Relaxed structures from a DFT study of the gas-phase insertion Al(CH3CH(CH3)O)(CH3)2 + SiH2 → Al(CH3CH(CH3)O)(SiH2CH3)(CH3)

They can include metastable forms and fragments. Learned potentials proposed many of the starting structures.

A free molecule (1 Al, 5 C, 15 H, 1 O and 1 Si atoms, singlet), relaxed in ωB97X-D3(BJ):
23
pbc="F F F"
Al 1.159 0.796 0.724
C 2.563 1.244 1.994
H 2.986 2.248 1.829
H 3.387 0.512 1.948
H 2.171 1.214 3.025
C -1.706 -1.237 0.609
H -2.518 -1.726 0.046
H -1.701 -1.636 1.636
H -1.928 -0.158 0.661
C -0.351 -1.477 -0.052
H -0.385 -1.053 -1.075
C -0.021 -2.961 -0.158
H 0.963 -3.102 -0.632
H 0.015 -3.412 0.847
H -0.777 -3.494 -0.756
O 0.67 -0.833 0.691
C -1.045 1.643 -2.098
H -0.46 0.992 -2.766
H -1.849 1.035 -1.655
H -1.511 2.429 -2.712
Si 0.051 2.393 -0.76
H 1.072 3.268 -1.415
H -0.784 3.318 0.07

The reactants' complex (1 Al, 5 C, 15 H, 1 O and 1 Si atoms, singlet), relaxed in ωB97X-D3(BJ):
23
pbc="F F F"
Al -0.737 0.071 1.069
C -1.594 -0.692 2.653
H -2.664 -0.889 2.464
H -1.543 -0.012 3.521
H -1.138 -1.651 2.951
C -1.191 1.882 0.443
H -2.174 1.891 -0.063
H -1.265 2.584 1.292
H -0.465 2.313 -0.268
C -0.543 -0.39 -2.44
H -1.467 -0.975 -2.552
H -0.82 0.64 -2.162
H -0.026 -0.364 -3.414
C 0.334 -1.021 -1.359
H 0.616 -2.039 -1.693
C 1.635 -0.224 -1.178
H 2.284 -0.216 -2.068
H 2.276 -0.734 -0.411
H 1.421 0.829 -0.93
O -0.339 -1.137 -0.141
Si 1.827 0.126 1.422
H 2.642 -1.1 1.722
H 2.932 1.107 1.142
